Relaxed structures from a DFT study of gaseous SnH2(NHMe2); name: (dimethylamine)dihydridotin

They can include metastable forms and fragments. An ion may have rearranged or come apart. Learned potentials proposed many of the starting structures.

The neutral form of SnH2(NHMe2) (2 C, 9 H, 1 N and 1 Sn atoms, singlet), relaxed in ωB97X-D3(BJ):
13
pbc="F F F"
Sn -1.821 0.956 0.855
H -1.609 -0.058 2.297
H -2.791 -0.281 0.03
C 0.118 -0.067 -1.441
N 0.015 -0.227 0.014
C 1.245 0.145 0.722
H 0.964 -0.64 -1.86
H -0.818 -0.401 -1.908
H 0.262 1 -1.67
H -0.226 -1.188 0.234
H 1.112 -0.036 1.797
H 1.429 1.22 0.571
H 2.119 -0.422 0.357

The cation of SnH2(NHMe2) (2 C, 9 H, 1 N and 1 Sn atoms, charge +1, doublet), relaxed in ωB97X-D3(BJ):
13
pbc="F F F"
Sn 1.69 -0.049 -1.285
H 1.443 1.636 -1.397
H 1.117 -1.003 -2.58
C -1.237 -0.151 -0.41
N 0.092 -0.462 0.187
C 0.325 0.283 1.456
H -1.389 -0.76 -1.311
H -1.267 0.915 -0.677
H -2.037 -0.363 0.315
H 0.114 -1.459 0.399
H 0.34 1.36 1.239
H 1.289 -0.017 1.889
H -0.48 0.071 2.174

The anion of SnH2(NHMe2) (2 C, 9 H, 1 N and 1 Sn atoms, charge -1, doublet), relaxed in ωB97X-D3(BJ):
13
pbc="F F F"
Sn -2.503 -1.498 1.829
H -1.524 -2.163 0.47
H -1.703 0.101 1.659
C 1.435 0.076 0.405
N 0.55 -0.314 -0.68
C -0.151 0.83 -1.241
H 0.922 0.651 1.204
H 1.872 -0.824 0.867
H 2.264 0.692 0.011
H -0.147 -0.957 -0.304
H -0.881 0.486 -1.991
H 0.568 1.498 -1.749
H -0.701 1.422 -0.481

The neutral form of SnH(NHMe2) (2 C, 8 H, 1 N and 1 Sn atoms, doublet), relaxed in ωB97X-D3(BJ):
12
pbc="F F F"
Sn 2.117 -1.161 -0.342
H 2.687 -0.277 1.092
C -1.05 -0.831 -0.553
N 0.024 -0.245 0.256
C 0.048 1.221 0.179
H -0.852 -0.615 -1.604
H -1.053 -1.913 -0.42
H -2.031 -0.424 -0.284
H -0.09 -0.524 1.225
H 0.838 1.599 0.827
H 0.276 1.513 -0.848
H -0.915 1.657 0.471

The cation of SnH(NHMe2) (2 C, 8 H, 1 N and 1 Sn atoms, charge +1, singlet), relaxed in ωB97X-D3(BJ):
12
pbc="F F F"
Sn 2.241 -0.559 0.661
H 1.613 -1.831 -0.367
C -0.849 -0.436 0.898
N 0.223 0.424 0.339
C 0.013 0.71 -1.102
H -0.85 -1.387 0.366
H -1.824 0.042 0.782
H -0.668 -0.61 1.961
H 0.214 1.309 0.842
H -0.945 1.21 -1.257
H 0.021 -0.231 -1.652
H 0.811 1.357 -1.472

The anion of SnH(NHMe2) (2 C, 8 H, 1 N and 1 Sn atoms, charge -1, triplet), relaxed in ωB97X-D3(BJ):
12
pbc="F F F"
Sn -1.626 2.535 1.748
H 0.119 2.055 1.822
C 0.366 0.223 -1.329
N 0.757 -0.243 -0.009
C -0.108 -1.316 0.453
H 0.533 -0.571 -2.067
H 0.979 1.083 -1.611
H -0.692 0.529 -1.383
H 0.661 0.537 0.639
H 0.031 -2.202 -0.179
H 0.157 -1.584 1.479
H -1.176 -1.045 0.439
